Relaxed surfaces of TlGaSe2 (I4/mcm)

Miller indices refer to the conventional cell with roughly a = 8.0 Å, c = 6.4 Å. A slab's termination, or an adsorbate's site, needn't be the most stable one. Unless it was free, the lattice is the bulk crystal's, which may come from another functional.

A (110) slab with O added as an adsorbate (4 Ga, 1 O, 8 Se and 4 Tl atoms), relaxed in r2SCAN+rVV10 with the first 10 atoms held:
17
Lattice="6.4203 0 0 3.2102 5.6747 0 0 0 25.7494" pbc="T T F"
Tl 4.815 0 6.306
Se 6.42 2.837 6.949
Se 3.25 1.015 8.778
Ga 1.588 2.794 8.771
Ga 4.832 2.88 8.771
Se 3.171 4.66 8.778
Se 6.42 2.837 10.618
Tl 1.605 0 11.625
Tl 4.815 0 11.625
Se 3.21 2.837 12.631
Ga 4.902 2.709 14.348
Se 6.326 4.687 14.301
Se 6.563 0.959 14.388
Ga 7.973 2.945 14.398
O 2.25 3.276 16.08
Se 3.803 2.422 16.469
Tl 4.916 5.524 16.894

A (110) slab with O added as an adsorbate (4 Ga, 1 O, 8 Se and 4 Tl atoms), relaxed in r2SCAN+rVV10 with the first 10 atoms held:
17
Lattice="6.4203 0 0 3.2102 5.6747 0 0 0 25.7494" pbc="T T F"
Tl 4.815 0 6.306
Se 6.42 2.837 6.949
Se 3.25 1.015 8.778
Ga 1.588 2.794 8.771
Ga 4.832 2.88 8.771
Se 3.171 4.66 8.778
Se 6.42 2.837 10.618
Tl 1.605 0 11.625
Tl 4.815 0 11.625
Se 3.21 2.837 12.631
Ga 4.844 2.813 14.441
Ga 7.992 2.822 14.435
Se 6.413 4.684 14.366
Se 6.424 1.003 14.626
Se 3.206 3.11 16.318
O 3.207 1.678 17.287
Tl 6.339 5.069 17.431

A (110) slab with S added as an adsorbate (4 Ga, 1 S, 8 Se and 4 Tl atoms), relaxed in r2SCAN+rVV10 with the first 10 atoms held:
17
Lattice="6.4203 0 0 3.2102 5.6747 0 0 0 25.7494" pbc="T T F"
Tl 4.815 0 6.306
Se 6.42 2.837 6.949
Se 3.25 1.015 8.778
Ga 1.588 2.794 8.771
Ga 4.832 2.88 8.771
Se 3.171 4.66 8.778
Se 6.42 2.837 10.618
Tl 1.605 0 11.625
Tl 4.815 0 11.625
Se 3.21 2.837 12.631
Se 6.306 4.639 14.213
Ga 7.958 2.93 14.405
Se 0.491 0.762 14.607
Ga 4.451 3.18 14.718
S 5.311 1.505 15.941
Se 2.739 3.492 16.405
Tl 2.685 0.298 16.979

A (110) slab with S added as an adsorbate (4 Ga, 1 S, 8 Se and 4 Tl atoms), relaxed in r2SCAN+rVV10 with the first 10 atoms held:
17
Lattice="6.4203 0 0 3.2102 5.6747 0 0 0 25.7494" pbc="T T F"
Tl 4.815 0 6.306
Se 6.42 2.837 6.949
Se 3.25 1.015 8.778
Ga 1.588 2.794 8.771
Ga 4.832 2.88 8.771
Se 3.171 4.66 8.778
Se 6.42 2.837 10.618
Tl 1.605 0 11.625
Tl 4.815 0 11.625
Se 3.21 2.837 12.631
Se 6.438 0.948 14.399
Ga 4.765 2.716 14.528
Ga 1.652 2.754 14.516
Se 6.401 4.603 14.68
Se 3.201 2.756 16.314
S 6.403 4.66 16.869
Tl 3.559 5.661 17.359

A (110) slab with S added as an adsorbate (4 Ga, 1 S, 8 Se and 4 Tl atoms), relaxed in r2SCAN+rVV10 with the first 10 atoms held:
17
Lattice="6.4203 0 0 3.2102 5.6747 0 0 0 25.7494" pbc="T T F"
Tl 4.815 0 6.306
Se 6.42 2.837 6.949
Se 3.25 1.015 8.778
Ga 1.588 2.794 8.771
Ga 4.832 2.88 8.771
Se 3.171 4.66 8.778
Se 6.42 2.837 10.618
Tl 1.605 0 11.625
Tl 4.815 0 11.625
Se 3.21 2.837 12.631
Ga 4.85 2.914 14.426
Ga 7.973 2.932 14.407
Se 6.402 4.748 14.401
Se 6.425 1.073 14.615
Se 3.192 3.185 16.287
S 3.157 1.377 17.514
Tl 6.589 0.639 17.682

A (110) slab with S added as an adsorbate (4 Ga, 1 S, 8 Se and 4 Tl atoms), relaxed in r2SCAN+rVV10 with the first 10 atoms held:
17
Lattice="6.4203 0 0 3.2102 5.6747 0 0 0 25.7494" pbc="T T F"
Tl 4.815 0 6.306
Se 6.42 2.837 6.949
Se 3.25 1.015 8.778
Ga 1.588 2.794 8.771
Ga 4.832 2.88 8.771
Se 3.171 4.66 8.778
Se 6.42 2.837 10.618
Tl 1.605 0 11.625
Tl 4.815 0 11.625
Se 3.21 2.837 12.631
Ga 4.86 2.804 14.417
Ga 7.978 2.812 14.415
Se 6.414 4.686 14.387
Se 6.424 0.997 14.601
Se 3.208 3.205 16.255
Tl 6.418 4.578 17.472
S 3.19 1.669 17.804

A (110) slab (4 Ga, 8 Se and 4 Tl atoms), relaxed in r2SCAN+rVV10 with the first 10 atoms held:
16
Lattice="6.4203 0 0 3.2102 5.6747 0 0 0 25.7494" pbc="T T F"
Tl 4.815 0 6.306
Se 6.42 2.837 6.949
Se 3.25 1.015 8.778
Ga 1.588 2.794 8.771
Ga 4.832 2.88 8.771
Se 3.171 4.66 8.778
Se 6.42 2.837 10.618
Tl 1.605 0 11.625
Tl 4.815 0 11.625
Se 3.21 2.837 12.631
Se 6.459 1.016 14.473
Ga 4.8 2.797 14.478
Ga 8.042 2.879 14.478
Se 6.384 4.661 14.468
Se 3.211 2.845 16.301
Tl 1.627 0.009 16.942
